Relaxed structures from a DFT study of one Cu atom on free-standing monolayer 1H-MoS2 with one S vacancy in the upper face, at 6% biaxial tension

They can include metastable forms and reference structures, such as a clean host or a free molecule. Learned potentials proposed many of the starting structures, and made any amorphous part.

A slab (Mo27S53), relaxed in r2SCAN+rVV10:
80
Lattice="15.1323 8.7367 0 -15.1323 8.7367 0 0 0 17" pbc="T T F"
S -5.058 2.93 7.022
S 5.063 2.931 7.027
S -1.708 3.009 6.97
S 1.72 2.979 6.984
S -10.07 5.828 7.021
S -6.721 5.835 7.017
S 6.719 5.831 7.021
S 10.06 5.816 7.027
S -3.372 5.867 7.012
S 0.005 5.851 7.02
S 3.374 5.854 7.016
S -11.699 8.749 6.984
S -8.383 8.744 7.016
S -5.046 8.747 7.02
S -1.682 8.749 7.018
S 1.686 8.747 7.017
S 5.045 8.742 7.02
S 8.375 8.738 7.015
S 11.683 8.718 6.987
S -3.385 11.634 7.015
S 0.001 11.64 7.021
S 3.388 11.632 7.012
S -6.73 11.653 7.021
S 6.729 11.654 7.018
S -1.749 14.507 6.987
S 1.745 14.502 6.97
S 15.122 8.739 7.337
Mo -1.849 1.095 8.433
Mo 1.818 1.058 8.45
Mo 0.017 15.337 8.433
Mo -6.73 3.897 8.518
Mo -3.37 3.935 8.511
Mo 0.01 3.903 8.508
Mo 3.379 3.922 8.521
Mo 6.731 3.894 8.525
Mo -11.755 6.806 8.508
Mo -8.392 6.806 8.518
Mo -5.047 6.812 8.522
Mo -1.686 6.817 8.517
Mo 1.691 6.815 8.518
Mo 5.046 6.807 8.525
Mo 8.386 6.8 8.522
Mo 11.74 6.786 8.518
Mo -10.053 9.714 8.521
Mo -6.721 9.715 8.525
Mo -3.367 9.709 8.523
Mo 0.002 9.709 8.518
Mo 3.369 9.709 8.522
Mo 6.718 9.715 8.523
Mo 10.048 9.706 8.515
Mo -5.058 12.612 8.522
Mo -1.71 12.598 8.515
Mo 1.715 12.6 8.511
Mo 5.054 12.617 8.517
S -5.047 2.926 10.007
S -1.687 2.945 9.999
S 1.696 2.922 10.001
S 5.053 2.926 10.019
S -10.082 5.835 10.007
S -6.723 5.833 10.024
S 0.005 5.837 10.007
S 3.369 5.849 10.027
S 6.72 5.832 10.03
S 10.069 5.821 10.016
S -3.367 5.854 10.022
S -8.39 8.742 10.027
S -5.045 8.745 10.027
S -1.679 8.746 10.023
S 1.683 8.747 10.024
S 5.044 8.744 10.027
S 8.385 8.742 10.025
S -11.761 8.758 10.001
S 11.749 8.75 9.996
S -3.376 11.64 10.025
S 3.379 11.642 10.022
S -6.729 11.653 10.03
S 0.004 11.652 10.007
S 6.728 11.658 10.023
S -1.687 14.549 9.996
S 1.699 14.552 9.999

A slab (Mo27S53), relaxed in r2SCAN+rVV10:
80
Lattice="15.1323 8.7367 0 -15.1323 8.7367 0 0 0 17" pbc="T T F"
S -1.722 2.897 6.993
S 1.687 2.917 6.977
S 5.037 2.917 7.015
S -6.742 5.825 7.017
S -3.381 5.821 7.015
S -0.015 5.815 7.009
S 3.355 5.83 7.008
S 6.717 5.829 7.012
S 10.083 5.832 7.01
S -8.417 8.738 7.012
S -5.059 8.735 7.014
S -1.696 8.732 7.011
S 1.669 8.735 7.011
S 5.034 8.74 7.014
S 8.395 8.745 7.016
S -11.77 8.751 6.984
S 11.757 8.769 6.994
S -3.378 11.643 7.008
S -0.013 11.643 7.014
S 3.351 11.646 7.012
S -6.736 11.651 7.011
S 6.711 11.653 7.017
S 10.069 11.654 7.025
S -1.691 14.543 6.977
S 1.666 14.544 6.982
S 5.025 14.566 7.015
S 15.12 8.737 7.122
Mo 1.717 1.007 8.48
Mo -3.38 3.884 8.524
Mo -0.013 3.854 8.493
Mo 3.352 3.89 8.51
Mo 6.718 3.888 8.513
Mo -8.423 6.8 8.515
Mo -5.059 6.795 8.518
Mo -1.697 6.79 8.511
Mo 1.67 6.791 8.508
Mo 5.033 6.798 8.513
Mo 8.398 6.801 8.512
Mo 11.781 6.812 8.494
Mo -10.098 9.71 8.513
Mo -6.738 9.709 8.514
Mo -3.376 9.706 8.513
Mo -0.014 9.702 8.512
Mo 3.35 9.707 8.514
Mo 6.713 9.71 8.518
Mo 10.073 9.713 8.524
Mo 13.402 9.731 8.51
Mo -5.052 12.622 8.509
Mo -1.698 12.615 8.509
Mo 1.67 12.617 8.512
Mo 5.027 12.621 8.515
Mo 8.389 12.624 8.522
Mo -0.018 15.47 8.477
Mo 3.329 15.545 8.503
S -1.674 2.889 10.002
S 1.655 2.893 9.998
S 5.033 2.917 10.011
S -6.744 5.831 10.02
S -3.375 5.829 10.019
S -0.013 5.803 9.999
S 3.35 5.827 10.013
S 6.718 5.828 10.014
S 10.094 5.836 10
S -11.814 8.739 9.999
S -8.42 8.74 10.016
S -5.058 8.739 10.017
S -1.694 8.732 10.013
S 1.667 8.731 10.013
S 5.03 8.738 10.017
S 8.392 8.735 10.019
S 11.789 8.734 10.002
S -3.377 11.649 10.013
S -0.015 11.646 10.01
S 3.348 11.649 10.016
S -6.733 11.654 10.013
S 6.705 11.653 10.02
S 10.069 11.654 10.023
S -1.683 14.584 9.998
S 1.652 14.588 9.999
S 5.015 14.572 10.006

A slab (Mo27S53), relaxed in r2SCAN+rVV10:
80
Lattice="15.1323 8.7367 0 -15.1323 8.7367 0 0 0 17" pbc="T T F"
S 5.066 2.926 7.021
S -1.742 3.014 6.973
S 1.718 3.014 6.973
S -6.74 5.823 7.014
S -0.012 5.839 7.018
S 6.716 5.823 7.014
S 10.059 5.808 7.018
S -3.394 5.858 7.008
S 3.37 5.858 7.008
S -11.664 8.718 6.973
S -8.375 8.728 7.008
S -5.056 8.73 7.015
S -1.697 8.726 7.014
S 1.673 8.726 7.014
S 5.032 8.73 7.015
S 8.351 8.728 7.008
S 11.64 8.718 6.973
S -6.732 11.642 7.014
S -3.399 11.606 7.008
S -0.012 11.603 7.021
S 3.375 11.606 7.008
S 6.708 11.642 7.014
S 10.042 11.662 7.021
S -1.763 14.459 6.973
S 1.739 14.459 6.973
S 5.049 14.545 7.018
S 15.12 8.73 7.681
Mo 1.911 1.104 8.419
Mo 13.197 9.841 8.419
Mo -0.012 15.247 8.419
Mo -3.403 3.937 8.513
Mo -0.012 3.903 8.51
Mo 3.379 3.937 8.513
Mo 6.732 3.888 8.516
Mo -8.403 6.793 8.516
Mo -5.065 6.801 8.521
Mo -1.705 6.801 8.516
Mo 1.681 6.801 8.516
Mo 5.041 6.801 8.521
Mo 8.378 6.792 8.516
Mo 11.735 6.776 8.51
Mo -10.035 9.696 8.513
Mo -6.723 9.703 8.521
Mo -3.38 9.688 8.521
Mo -0.012 9.679 8.516
Mo 3.356 9.688 8.521
Mo 6.699 9.703 8.521
Mo 10.01 9.696 8.513
Mo -5.061 12.597 8.516
Mo -1.731 12.559 8.513
Mo 1.707 12.559 8.513
Mo 5.037 12.597 8.516
Mo 8.376 12.624 8.516
Mo 3.373 15.513 8.51
S -1.734 2.935 10.002
S 1.71 2.935 10.002
S 5.054 2.919 10.006
S -6.742 5.822 10.024
S -3.391 5.847 10.025
S -0.012 5.827 10.007
S 3.367 5.847 10.025
S 6.718 5.822 10.024
S 10.069 5.814 10.007
S -8.386 8.73 10.025
S -5.056 8.73 10.027
S -1.695 8.725 10.024
S 1.671 8.725 10.024
S 5.032 8.73 10.027
S 8.362 8.73 10.025
S -11.736 8.751 10.002
S 11.712 8.751 10.002
S -6.732 11.644 10.024
S -3.392 11.614 10.025
S -0.012 11.617 10.006
S 3.368 11.614 10.025
S 6.708 11.644 10.024
S 10.054 11.656 10.006
S -1.698 14.505 10.002
S 1.674 14.505 10.002
S 5.04 14.551 10.007

A slab (CuMo27S53, net moment 1 μB), relaxed in r2SCAN+rVV10:
81
Lattice="15.1323 8.7367 0 -15.1323 8.7367 0 0 0 17" pbc="T T F"
S -1.725 2.929 6.947
S 1.669 2.975 6.919
S -11.767 8.743 6.94
S 11.732 8.764 6.947
S -1.743 14.539 6.919
S 1.676 14.554 6.94
S -0.022 0.012 7.024
S -5.072 2.927 6.982
S 5.021 2.932 6.966
S -10.107 5.835 6.974
S -6.751 5.834 6.975
S -3.394 5.837 6.972
S -0.031 5.848 6.964
S 6.697 5.844 6.965
S 10.052 5.838 6.964
S 3.341 5.86 6.959
S -8.431 8.748 6.969
S -5.077 8.744 6.97
S -1.714 8.75 6.965
S 1.655 8.758 6.966
S 5.021 8.76 6.97
S 8.379 8.757 6.972
S -3.406 11.649 6.959
S -6.758 11.659 6.966
S -0.03 11.657 6.966
S 3.34 11.662 6.969
S 6.703 11.665 6.975
Mo 1.714 1.059 8.402
Mo -0.028 3.891 8.45
Mo 11.748 6.814 8.45
Mo -0.061 15.458 8.402
Mo -1.74 1.004 8.453
Mo -6.751 3.897 8.48
Mo -3.389 3.898 8.478
Mo 3.337 3.921 8.457
Mo 6.698 3.902 8.465
Mo -11.796 6.81 8.463
Mo -8.431 6.808 8.473
Mo -5.072 6.806 8.475
Mo -1.712 6.812 8.467
Mo 1.657 6.818 8.463
Mo 5.018 6.818 8.468
Mo 8.376 6.812 8.467
Mo -10.111 9.724 8.468
Mo -6.755 9.72 8.471
Mo -3.397 9.717 8.468
Mo -0.031 9.72 8.465
Mo 3.336 9.726 8.471
Mo 6.701 9.724 8.475
Mo 10.061 9.721 8.478
Mo -5.077 12.629 8.463
Mo -1.728 12.622 8.457
Mo 1.655 12.63 8.468
Mo 5.021 12.633 8.473
S 1.648 2.933 9.946
S -11.832 8.765 9.942
S -1.716 14.578 9.946
S 1.625 14.6 9.942
S -5.069 2.926 9.978
S -1.684 2.905 9.957
S 5.013 2.935 9.959
S -10.118 5.841 9.968
S -6.752 5.839 9.979
S -3.386 5.842 9.974
S -0.028 5.834 9.955
S 6.697 5.841 9.968
S 10.065 5.842 9.956
S 3.336 5.851 9.965
S -5.075 8.75 9.973
S 8.379 8.747 9.974
S 11.774 8.742 9.957
S -8.436 8.751 9.971
S -1.711 8.751 9.968
S 1.651 8.753 9.968
S 5.017 8.755 9.973
S -6.756 11.665 9.968
S -3.4 11.657 9.965
S -0.036 11.663 9.959
S 3.335 11.665 9.972
S 6.698 11.663 9.979
Cu -15.088 8.71 10.081

A slab (CuMo27S53, net moment 1 μB), relaxed in r2SCAN+rVV10:
81
Lattice="15.1323 8.7367 0 -15.1323 8.7367 0 0 0 17" pbc="T T F"
S -1.67 2.929 6.94
S 1.709 2.93 6.94
S -11.7 8.713 6.918
S 11.74 8.713 6.919
S -1.656 14.534 6.946
S 1.695 14.534 6.946
S -6.699 5.81 6.965
S -3.342 5.816 6.969
S 0.02 5.821 6.974
S 3.381 5.816 6.969
S 6.739 5.81 6.965
S -15.113 8.731 7.026
S -8.366 8.718 6.958
S -5.015 8.723 6.97
S -1.659 8.728 6.975
S 1.698 8.728 6.975
S 5.054 8.723 6.97
S 8.405 8.718 6.959
S -10.062 11.638 6.965
S -6.703 11.633 6.964
S -3.339 11.634 6.971
S 0.02 11.636 6.981
S 3.378 11.634 6.971
S 6.742 11.632 6.964
S 10.101 11.637 6.965
S -5.03 14.542 6.963
S 5.07 14.541 6.963
Mo -11.755 6.785 8.449
Mo -13.336 9.709 8.401
Mo 13.376 9.709 8.403
Mo -3.338 15.522 8.449
Mo -3.346 3.873 8.467
Mo 0.019 3.871 8.463
Mo 3.386 3.873 8.467
Mo -8.379 6.781 8.462
Mo -5.021 6.781 8.47
Mo -1.661 6.787 8.473
Mo 1.7 6.787 8.473
Mo 5.06 6.782 8.47
Mo 8.418 6.781 8.462
Mo -10.048 9.685 8.457
Mo -6.698 9.692 8.467
Mo -3.34 9.697 8.474
Mo 0.019 9.697 8.48
Mo 3.379 9.697 8.475
Mo 6.737 9.692 8.467
Mo 10.087 9.685 8.457
Mo -8.384 12.605 8.464
Mo -5.025 12.603 8.466
Mo -1.663 12.608 8.477
Mo 1.702 12.608 8.477
Mo 5.065 12.603 8.466
Mo 8.423 12.605 8.464
Mo 0.02 15.482 8.452
S -1.656 2.862 9.942
S 1.695 2.862 9.941
S -11.747 8.715 9.945
S 11.786 8.716 9.946
S -10.072 5.814 9.954
S -6.705 5.808 9.967
S -3.342 5.811 9.971
S 0.02 5.809 9.968
S 3.381 5.811 9.971
S 6.745 5.809 9.967
S -8.376 8.719 9.965
S -5.021 8.722 9.972
S -1.662 8.725 9.978
S 1.701 8.725 9.978
S 5.06 8.723 9.972
S 8.415 8.719 9.965
S -10.064 11.63 9.959
S -6.705 11.634 9.967
S -3.347 11.639 9.973
S 0.02 11.639 9.977
S 3.386 11.639 9.973
S 6.744 11.634 9.967
S 10.103 11.63 9.959
S -5.02 14.551 9.954
S -1.655 14.58 9.956
S 1.695 14.58 9.956
Cu 0.022 0.061 10.082

A slab (CuMo27S53, net moment 1 μB), relaxed in r2SCAN+rVV10:
81
Lattice="15.1323 8.7367 0 -15.1323 8.7367 0 0 0 17" pbc="T T F"
Cu -0.001 1.911 6.7
S -1.806 3.054 7.122
S 1.804 3.055 7.122
S -11.646 8.695 7.215
S 11.644 8.695 7.215
S -1.751 14.465 7.236
S 1.75 14.465 7.236
S -6.732 5.828 7.286
S 6.73 5.828 7.286
S -3.399 5.88 7.27
S -0.001 5.894 7.25
S 3.397 5.88 7.27
S -8.369 8.728 7.281
S -5.053 8.744 7.29
S 5.051 8.743 7.29
S 8.367 8.728 7.281
S -1.691 8.752 7.28
S 1.689 8.751 7.28
S -6.722 11.644 7.289
S -3.39 11.619 7.282
S -0.001 11.622 7.289
S 3.388 11.619 7.282
S 6.72 11.644 7.289
S -10.039 11.66 7.281
S 10.036 11.66 7.281
S -5.071 14.539 7.289
S 5.069 14.54 7.289
S -0.001 17.38 7.545
Mo -13.231 9.788 8.639
Mo 13.229 9.789 8.639
Mo -0.001 3.956 8.708
Mo 0 15.273 8.69
Mo -3.407 3.938 8.754
Mo 3.404 3.938 8.754
Mo -8.394 6.793 8.79
Mo -5.058 6.81 8.789
Mo -1.694 6.819 8.769
Mo 1.692 6.819 8.769
Mo 5.056 6.81 8.789
Mo 8.392 6.793 8.79
Mo -10.04 9.694 8.772
Mo -6.721 9.707 8.796
Mo -3.373 9.701 8.793
Mo -0.001 9.697 8.785
Mo 3.371 9.7 8.793
Mo 6.718 9.707 8.796
Mo 10.038 9.694 8.772
Mo -8.39 12.626 8.786
Mo -5.055 12.602 8.792
Mo -1.717 12.578 8.781
Mo 1.715 12.578 8.781
Mo 5.053 12.602 8.792
Mo 8.388 12.625 8.786
Mo -3.391 15.508 8.773
Mo 3.389 15.508 8.774
S -1.693 2.931 10.184
S 1.69 2.931 10.184
S -0.001 5.837 10.249
S -11.759 8.743 10.248
S 11.757 8.742 10.248
S -5.052 2.92 10.265
S 5.05 2.921 10.266
S -6.729 5.825 10.296
S -3.377 5.843 10.279
S 3.374 5.843 10.279
S 6.727 5.825 10.296
S -8.393 8.733 10.295
S -5.049 8.737 10.3
S -1.684 8.734 10.289
S 1.682 8.734 10.289
S 5.047 8.737 10.3
S 8.391 8.733 10.295
S -6.728 11.647 10.3
S -3.379 11.628 10.298
S -0.001 11.633 10.276
S 3.377 11.628 10.298
S 6.726 11.647 10.3
S -1.691 14.526 10.267
S 1.69 14.526 10.267
S -5.055 14.553 10.284
S 5.053 14.553 10.284

A slab (CuMo27S53, net moment 1 μB), relaxed in r2SCAN+rVV10:
81
Lattice="15.1323 8.7367 0 -15.1323 8.7367 0 0 0 17" pbc="T T F"
Cu -1.639 0.946 6.476
S -5.057 2.919 7.517
S 5.056 2.919 7.515
S -1.686 2.981 7.466
S 1.708 2.982 7.467
S -10.075 5.816 7.52
S -6.725 5.825 7.517
S -3.372 5.846 7.516
S 0.009 5.848 7.523
S 6.724 5.826 7.516
S 3.374 5.855 7.509
S -11.707 8.718 7.479
S -8.39 8.729 7.513
S -5.049 8.732 7.519
S -1.684 8.736 7.517
S 1.686 8.745 7.517
S 5.045 8.742 7.518
S 8.383 8.733 7.515
S 11.708 8.705 7.465
S -6.732 11.639 7.516
S -3.384 11.622 7.509
S 0 11.633 7.515
S 3.377 11.637 7.513
S 6.725 11.647 7.516
S -5.06 14.541 7.522
S -1.728 14.501 7.467
S 1.728 14.514 7.479
S -15.112 8.724 7.664
Mo 1.805 1.065 8.928
Mo -0.02 15.376 8.928
Mo -1.792 1.034 9.039
Mo -6.73 3.885 9.014
Mo -3.379 3.906 9.008
Mo 0.017 3.9 9.01
Mo 3.371 3.916 9.003
Mo 6.728 3.885 9.016
Mo -11.756 6.786 9.016
Mo -8.398 6.791 9.018
Mo -5.048 6.797 9.021
Mo -1.684 6.804 9.019
Mo 1.691 6.813 9.017
Mo 5.048 6.804 9.02
Mo 8.397 6.792 9.018
Mo -10.067 9.701 9.01
Mo -6.726 9.702 9.021
Mo -3.369 9.698 9.02
Mo -0.001 9.703 9.016
Mo 3.367 9.709 9.021
Mo 6.722 9.708 9.021
Mo 10.06 9.709 9.007
Mo -5.055 12.601 9.017
Mo -1.706 12.595 9.003
Mo 1.697 12.603 9.01
Mo 5.052 12.613 9.018
Mo -3.369 15.507 9.01
S -5.05 2.914 10.509
S -1.672 2.936 10.513
S 1.69 2.923 10.494
S 5.043 2.916 10.505
S -10.081 5.82 10.516
S -6.725 5.821 10.522
S -3.369 5.832 10.521
S 0.008 5.837 10.513
S 3.371 5.84 10.519
S 6.724 5.824 10.521
S -11.778 8.747 10.489
S -8.402 8.732 10.52
S -5.048 8.733 10.524
S -1.682 8.737 10.522
S 1.683 8.745 10.522
S 5.045 8.741 10.524
S 8.397 8.737 10.52
S 11.752 8.715 10.512
S -6.733 11.643 10.522
S -3.373 11.633 10.519
S -0.005 11.647 10.505
S 3.369 11.646 10.52
S 6.728 11.649 10.522
S -5.052 14.547 10.512
S -1.687 14.547 10.494
S 1.668 14.561 10.489

A slab (CuMo27S53, net moment 1 μB), relaxed in r2SCAN+rVV10:
81
Lattice="15.1323 8.7367 0 -15.1323 8.7367 0 0 0 17" pbc="T T F"
Cu -13.477 7.78 6.701
S -11.584 8.771 7.121
S 1.744 14.382 7.12
S -1.73 3.019 7.236
S 1.707 3.04 7.215
S -10.027 5.788 7.249
S 11.651 8.724 7.236
S -1.78 14.473 7.214
S -5.067 2.924 7.289
S 5.079 2.95 7.281
S -6.708 5.823 7.28
S 6.723 5.83 7.288
S 10.057 5.812 7.288
S -3.376 5.861 7.282
S -0.006 5.856 7.288
S 3.375 5.862 7.28
S -8.341 8.738 7.269
S -5.034 8.738 7.289
S -1.688 8.734 7.288
S 1.682 8.728 7.285
S 5.047 8.725 7.289
S 8.368 8.728 7.282
S -3.39 11.618 7.28
S -0.016 11.598 7.28
S 3.394 11.589 7.269
S 6.734 11.633 7.28
S -6.719 11.651 7.285
S -0.081 0.045 7.544
Mo 1.862 1.12 8.638
Mo -0.04 15.299 8.637
Mo -1.906 1.099 8.689
Mo -11.706 6.757 8.706
Mo -6.735 3.887 8.785
Mo -3.381 3.933 8.782
Mo -0.007 3.917 8.773
Mo 3.376 3.931 8.772
Mo 6.739 3.894 8.786
Mo -8.38 6.792 8.769
Mo -5.046 6.805 8.793
Mo -1.692 6.811 8.792
Mo 1.686 6.808 8.789
Mo 5.047 6.799 8.796
Mo 8.387 6.794 8.791
Mo 11.736 6.782 8.773
Mo -10.019 9.715 8.753
Mo -6.706 9.71 8.788
Mo -3.366 9.701 8.796
Mo -0.004 9.688 8.785
Mo 3.369 9.687 8.788
Mo 6.715 9.702 8.793
Mo 10.035 9.697 8.781
Mo -5.054 12.608 8.789
Mo -1.717 12.583 8.771
Mo 1.708 12.554 8.753
Mo 5.059 12.596 8.768
S 1.693 2.918 10.247
S -10.078 5.817 10.248
S -11.748 8.734 10.182
S -1.682 14.546 10.247
S 1.693 14.542 10.182
S -5.058 2.919 10.276
S -1.707 2.936 10.267
S -6.727 5.826 10.289
S -3.374 5.847 10.298
S -0.002 5.836 10.283
S 3.367 5.838 10.294
S 6.723 5.823 10.299
S 10.076 5.819 10.283
S -8.385 8.737 10.278
S -5.042 8.739 10.299
S -1.682 8.738 10.299
S 1.681 8.733 10.295
S 5.042 8.732 10.299
S 8.381 8.733 10.298
S 11.735 8.745 10.267
S -10.078 11.65 10.265
S -6.723 11.649 10.295
S -3.373 11.636 10.294
S 0.004 11.638 10.264
S 3.372 11.628 10.277
S 6.722 11.648 10.289

A slab (CuMo27S53, net moment 1 μB), relaxed in r2SCAN+rVV10:
81
Lattice="15.1323 8.7367 0 -15.1323 8.7367 0 0 0 17" pbc="T T F"
S 1.696 2.914 6.947
S -1.699 2.96 6.92
S -11.76 8.749 6.948
S 11.737 8.729 6.942
S -1.705 14.538 6.942
S 1.715 14.523 6.92
S -5.051 2.917 6.968
S 5.044 2.913 6.982
S -10.08 5.823 6.966
S -6.725 5.829 6.967
S -3.37 5.845 6.961
S 0.002 5.833 6.965
S 3.366 5.822 6.973
S 6.723 5.82 6.977
S 10.079 5.82 6.976
S -8.408 8.742 6.974
S -5.049 8.745 6.972
S -1.684 8.743 6.967
S 1.685 8.735 6.967
S 5.049 8.729 6.972
S 8.402 8.734 6.972
S 15.125 8.732 7.028
S -6.731 11.65 6.977
S -3.368 11.647 6.971
S 0.001 11.642 6.968
S 3.377 11.633 6.961
S 6.729 11.644 6.968
Mo -1.743 1.046 8.403
Mo 0.034 15.441 8.403
Mo 1.713 0.99 8.453
Mo -6.727 3.887 8.468
Mo -3.366 3.906 8.459
Mo -0.002 3.876 8.45
Mo 3.36 3.883 8.479
Mo 6.723 3.882 8.482
Mo -11.776 6.798 8.451
Mo -8.404 6.797 8.469
Mo -5.047 6.803 8.47
Mo -1.685 6.802 8.465
Mo 1.684 6.797 8.468
Mo 5.043 6.791 8.477
Mo 8.402 6.793 8.475
Mo 11.768 6.795 8.464
Mo -10.09 9.706 8.479
Mo -6.73 9.71 8.477
Mo -3.365 9.711 8.473
Mo 0.002 9.705 8.467
Mo 3.368 9.702 8.47
Mo 6.727 9.705 8.474
Mo 10.083 9.709 8.47
Mo -5.049 12.618 8.475
Mo -1.683 12.615 8.469
Mo 1.699 12.606 8.459
Mo 5.048 12.613 8.465
S -1.677 2.919 9.947
S 11.804 8.75 9.944
S -1.653 14.585 9.944
S 1.689 14.562 9.947
S -5.043 2.92 9.962
S 1.656 2.889 9.958
S 5.041 2.911 9.979
S -10.094 5.827 9.957
S -6.726 5.827 9.97
S -3.365 5.836 9.967
S -0.001 5.819 9.957
S 3.357 5.826 9.975
S 6.724 5.824 9.98
S 10.09 5.826 9.97
S -11.802 8.727 9.958
S -8.409 8.733 9.976
S -5.046 8.741 9.974
S -1.68 8.738 9.969
S 1.682 8.736 9.97
S 5.046 8.734 9.975
S 8.407 8.736 9.974
S -6.727 11.649 9.98
S 0.007 11.647 9.961
S 3.371 11.642 9.967
S -3.363 11.65 9.973
S 6.727 11.65 9.97
Cu 15.063 8.697 10.08

A slab (CuMo27S53, net moment 1 μB), relaxed in r2SCAN+rVV10:
81
Lattice="15.1323 8.7367 0 -15.1323 8.7367 0 0 0 17" pbc="T T F"
S -3.328 6.042 6.906
S 8.236 8.582 6.899
S -11.634 8.669 6.897
S -8.336 8.667 6.932
S -5.036 8.76 6.948
S -6.758 11.596 6.943
S 3.454 11.618 6.939
S -1.738 14.479 6.937
S 1.767 14.466 6.923
S -4.82 2.782 7.021
S 1.704 3.01 6.96
S -1.663 3.185 7.005
S 6.661 5.74 6.951
S -6.658 5.754 6.955
S 3.369 5.841 6.966
S 0.052 5.99 6.953
S 11.569 8.616 6.968
S 5.032 8.707 6.956
S -1.645 8.834 6.95
S 1.72 8.794 6.951
S -10.09 11.6 6.965
S -3.384 11.63 6.951
S 6.818 11.613 6.957
S 0.045 11.663 6.963
S -5.132 14.455 6.952
S 5.112 14.511 6.953
S 14.975 8.798 8.09
Mo -8.334 6.741 8.447
Mo -9.995 9.626 8.441
Mo -13.138 9.781 8.4
Mo 0.039 15.218 8.426
Mo 3.424 15.485 8.442
Mo 3.377 3.907 8.467
Mo 0.071 4.143 8.492
Mo -3.281 4.26 8.473
Mo 8.307 6.691 8.459
Mo -5.021 6.842 8.458
Mo 5.03 6.768 8.466
Mo -1.646 6.941 8.466
Mo 1.72 6.89 8.469
Mo 9.809 9.428 8.464
Mo -6.719 9.677 8.45
Mo -3.357 9.732 8.457
Mo 3.399 9.715 8.459
Mo 6.705 9.653 8.459
Mo 0.041 9.757 8.458
Mo 12.184 10.428 8.49
Mo -5.098 12.546 8.456
Mo -8.43 12.556 8.456
Mo -1.7 12.579 8.456
Mo 1.79 12.567 8.453
Mo 5.125 12.574 8.45
Mo 8.504 12.555 8.456
Mo -3.468 15.376 8.461
Cu -0.313 1.687 9.524
S 10.296 11.511 9.908
S -10.084 11.584 9.942
S 0.046 11.67 9.947
S 5.106 14.52 9.936
S 1.71 2.946 9.997
S 6.665 5.734 9.971
S -6.666 5.759 9.951
S 3.37 5.842 9.972
S 0.052 6.016 9.995
S -3.334 6.066 10.02
S 8.233 8.579 10.02
S 11.569 8.6 9.975
S -11.662 8.695 9.953
S -8.346 8.668 9.959
S 5.032 8.714 9.966
S -5.043 8.764 9.96
S -1.647 8.842 9.97
S 1.72 8.805 9.973
S -6.758 11.591 9.965
S -3.383 11.631 9.962
S 3.454 11.626 9.968
S 6.812 11.618 9.953
S -5.133 14.451 9.965
S -1.723 14.497 9.962
S 1.746 14.482 9.962
S -1.717 3.25 10.103

A slab (CuMo27S53, net moment 1 μB), relaxed in r2SCAN+rVV10:
81
Lattice="15.1323 8.7367 0 -15.1323 8.7367 0 0 0 17" pbc="T T F"
S -1.719 3.248 6.897
S 1.708 2.942 7.004
S 6.662 5.732 7.03
S -6.669 5.757 7.05
S 3.367 5.839 7.029
S 0.049 6.012 7.005
S -3.337 6.063 6.98
S 8.228 8.576 6.98
S 11.564 8.598 7.024
S -11.666 8.694 7.048
S -8.349 8.666 7.042
S 5.028 8.711 7.034
S -5.047 8.762 7.041
S -1.65 8.839 7.031
S 1.716 8.803 7.027
S -6.761 11.589 7.035
S -3.386 11.628 7.038
S 3.452 11.624 7.032
S 6.809 11.616 7.047
S -5.137 14.449 7.036
S -1.729 14.494 7.037
S 1.745 14.478 7.037
S 10.292 11.509 7.092
S -10.087 11.582 7.058
S 0.043 11.668 7.053
S 5.103 14.518 7.064
Cu -0.321 1.684 7.485
Mo 3.375 3.905 8.534
Mo 0.069 4.139 8.508
Mo -3.284 4.257 8.528
Mo 8.303 6.689 8.541
Mo -5.024 6.839 8.543
Mo 5.026 6.765 8.534
Mo -1.649 6.937 8.535
Mo 1.717 6.887 8.531
Mo 9.805 9.426 8.536
Mo -3.36 9.729 8.543
Mo 3.395 9.712 8.541
Mo 6.701 9.65 8.541
Mo 0.038 9.755 8.543
Mo 12.178 10.426 8.509
Mo -5.101 12.544 8.544
Mo -8.433 12.554 8.545
Mo -1.704 12.578 8.544
Mo 1.788 12.565 8.547
Mo 8.501 12.553 8.544
Mo -3.473 15.375 8.539
Mo -8.337 6.739 8.554
Mo -9.998 9.624 8.56
Mo -6.723 9.675 8.55
Mo -13.143 9.778 8.6
Mo 5.122 12.572 8.55
Mo 0.037 15.212 8.573
Mo 3.421 15.483 8.558
S 14.977 8.791 8.916
S 1.703 3.007 10.041
S -1.667 3.181 9.994
S 6.657 5.738 10.05
S -6.661 5.752 10.045
S 3.365 5.839 10.035
S 0.049 5.986 10.048
S 11.566 8.614 10.031
S 5.028 8.704 10.045
S 1.716 8.792 10.05
S 10.307 11.517 9.979
S -10.093 11.597 10.036
S -3.387 11.627 10.049
S 6.814 11.611 10.044
S 0.042 11.661 10.037
S -5.135 14.453 10.048
S 5.11 14.509 10.048
S -3.331 6.039 10.094
S 8.232 8.58 10.101
S -11.638 8.668 10.103
S -8.34 8.665 10.069
S -5.039 8.757 10.052
S -1.649 8.831 10.05
S -6.761 11.594 10.058
S 3.451 11.616 10.061
S -1.743 14.477 10.062
S 1.766 14.463 10.077
